Relaxed structures from a DFT study of one He atom on free-standing graphene with a divacancy

They can include metastable forms, forms that only their symmetry keeps from distorting, and reference structures, such as a clean host or a free molecule. Many lattices were held, and may come from another functional. Learned potentials proposed many of the starting structures, and made any amorphous part.

A sheet (70 C and 1 He atoms), relaxed in r2SCAN+rVV10:
71
Lattice="14.7365 0 0 -7.3683 12.7622 0 0 0 14" pbc="T T F"
C 1.779 0.012 5.576
C 4.303 0.296 5.576
C 6.758 0.344 5.577
C 9.204 0.382 5.578
C 11.648 0.447 5.579
C -0.861 1.537 5.579
C 1.699 1.469 5.577
C 4.245 1.706 5.576
C 6.713 1.768 5.576
C 9.149 1.797 5.577
C 11.548 1.841 5.579
C 0.441 2.196 5.579
C 2.963 2.316 5.577
C 5.474 2.46 5.576
C 7.927 2.498 5.576
C 10.356 2.53 5.577
C 12.806 2.453 5.579
C 0.542 3.714 5.579
C 3.009 3.781 5.578
C -1.877 3.865 5.579
C 5.486 3.884 5.576
C 7.937 3.926 5.576
C 10.387 3.941 5.577
C -0.628 4.519 5.58
C 1.788 4.486 5.579
C 4.248 4.565 5.577
C 6.716 4.631 5.576
C 9.169 4.649 5.576
C 11.64 4.601 5.578
C -3.064 6.015 5.578
C -0.59 5.961 5.58
C 1.847 5.952 5.579
C 4.301 6.026 5.578
C 6.748 6.07 5.576
C 9.194 6.065 5.577
C -1.808 6.688 5.579
C 0.638 6.683 5.58
C 3.085 6.727 5.579
C 10.45 6.738 5.577
C 5.539 6.801 5.577
C 7.976 6.792 5.577
C -1.782 8.104 5.579
C 0.67 8.122 5.58
C -4.254 8.152 5.577
C 3.138 8.188 5.579
C 8.014 8.234 5.577
C 5.599 8.267 5.578
C -3.001 8.812 5.578
C -0.551 8.827 5.579
C 1.9 8.869 5.58
C 9.263 8.888 5.577
C 4.377 8.972 5.579
C 6.845 9.039 5.577
C -2.969 10.223 5.577
C -5.419 10.301 5.576
C -0.541 10.255 5.578
C 1.912 10.293 5.579
C 4.423 10.437 5.579
C 6.946 10.557 5.577
C -4.162 10.912 5.576
C -1.763 10.956 5.577
C 0.673 10.985 5.579
C 3.141 11.047 5.579
C 8.248 11.217 5.576
C 5.687 11.283 5.579
C -4.261 12.306 5.576
C -1.818 12.371 5.577
C 0.628 12.409 5.578
C 3.083 12.456 5.579
C 5.607 12.74 5.579
He -7.305 12.722 8.424

A sheet (70 C and 1 He atoms), relaxed in r2SCAN+rVV10:
71
Lattice="14.7365 0 0 -7.3683 12.7622 0 0 0 14" pbc="T T F"
C 1.771 0.019 0.001
C 4.294 0.302 0.002
C 6.75 0.349 0.001
C 9.195 0.386 0.002
C 11.638 0.451 0.002
C -0.869 1.543 0.002
C 1.691 1.475 0.002
C 4.237 1.711 0.001
C 6.704 1.772 0.001
C 9.14 1.801 0.002
C 11.54 1.846 0.002
C 0.432 2.202 0.002
C 2.955 2.322 0.001
C 5.466 2.465 0.001
C 7.918 2.503 0.002
C 10.347 2.534 0.002
C 12.797 2.458 0.002
C 0.533 3.72 0.002
C 3 3.786 0.001
C -1.886 3.87 0.002
C 5.477 3.889 0.001
C 7.929 3.931 0.001
C 10.378 3.946 0.002
C -0.637 4.524 0.002
C 1.779 4.492 0.001
C 4.24 4.57 0.001
C 6.707 4.636 0.001
C 11.631 4.606 0.002
C 9.16 4.653 0.002
C -3.073 6.02 0.002
C -0.599 5.966 0.002
C 1.838 5.957 0.001
C 4.292 6.03 0.001
C 6.739 6.075 0.001
C 9.186 6.07 0.002
C -1.818 6.692 0.002
C 0.629 6.688 0.001
C 3.076 6.732 0.001
C 10.441 6.743 0.002
C 5.53 6.806 0.001
C 7.967 6.796 0.001
C -1.792 8.109 0.002
C 0.661 8.127 0.001
C -4.263 8.156 0.002
C 3.129 8.192 0.001
C 8.005 8.238 0.002
C 5.589 8.271 0.001
C -3.01 8.817 0.002
C -0.56 8.832 0.001
C 1.891 8.874 0.001
C 9.254 8.892 0.002
C 4.368 8.976 0.002
C 6.835 9.043 0.002
C -2.979 10.228 0.002
C -5.429 10.305 0.002
C -0.55 10.259 0.002
C 1.902 10.298 0.002
C 4.413 10.441 0.002
C 6.936 10.56 0.002
C -4.171 10.917 0.002
C -1.772 10.961 0.002
C 0.664 10.99 0.002
C 3.132 11.051 0.002
C 8.238 11.22 0.002
C 5.677 11.287 0.002
C -4.27 12.311 0.002
C -1.827 12.376 0.002
C 0.619 12.414 0.002
C 3.074 12.461 0.002
C 5.597 12.744 0.002
He 7.394 12.655 2.888

A sheet (70 C and 1 He atoms), relaxed in r2SCAN+rVV10:
71
Lattice="14.7365 0 0 -7.3683 12.7622 0 0 0 14" pbc="T T F"
He 0.032 0.058 11.12
C 1.771 0.018 13.998
C 4.295 0.301 13.998
C 6.75 0.348 13.998
C 9.195 0.386 13.998
C 11.638 0.451 13.998
C -0.869 1.543 13.998
C 1.691 1.475 13.998
C 4.237 1.711 13.998
C 6.705 1.772 13.999
C 9.141 1.801 13.998
C 11.54 1.846 13.998
C 0.432 2.202 13.998
C 2.955 2.322 13.998
C 5.466 2.465 13.999
C 7.919 2.503 13.998
C 10.347 2.534 13.998
C 12.797 2.458 13.998
C 0.533 3.72 13.998
C 3 3.786 13.998
C -1.886 3.87 13.998
C 5.477 3.889 13.999
C 7.929 3.931 13.999
C 10.379 3.946 13.998
C -0.636 4.524 13.998
C 1.779 4.491 13.998
C 4.24 4.57 13.999
C 6.708 4.635 13.999
C 11.631 4.606 13.998
C 9.16 4.653 13.999
C -3.073 6.019 13.998
C -0.599 5.966 13.998
C 1.838 5.957 13.999
C 4.292 6.03 13.999
C 6.739 6.074 13.999
C 9.186 6.07 13.999
C -1.817 6.692 13.998
C 0.629 6.688 13.999
C 3.076 6.732 13.999
C 10.441 6.743 13.998
C 5.53 6.806 13.999
C 7.967 6.796 13.999
C -1.792 8.109 13.998
C 0.661 8.127 13.999
C -4.263 8.156 13.998
C 3.129 8.192 13.999
C 8.005 8.238 13.998
C 5.589 8.271 13.999
C -3.01 8.816 13.998
C -0.56 8.832 13.999
C 1.891 8.873 13.999
C 9.254 8.892 13.998
C 4.368 8.976 13.999
C 6.835 9.042 13.998
C -2.978 10.228 13.998
C -5.428 10.305 13.998
C -0.55 10.259 13.998
C 1.902 10.298 13.999
C 4.414 10.44 13.998
C 6.936 10.56 13.998
C -4.171 10.917 13.998
C -1.772 10.961 13.998
C 0.664 10.99 13.999
C 3.132 11.051 13.998
C 8.238 11.219 13.998
C 5.677 11.287 13.998
C -4.27 12.311 13.998
C -1.826 12.376 13.998
C 0.619 12.414 13.998
C 3.074 12.461 13.998
C 5.598 12.744 13.998
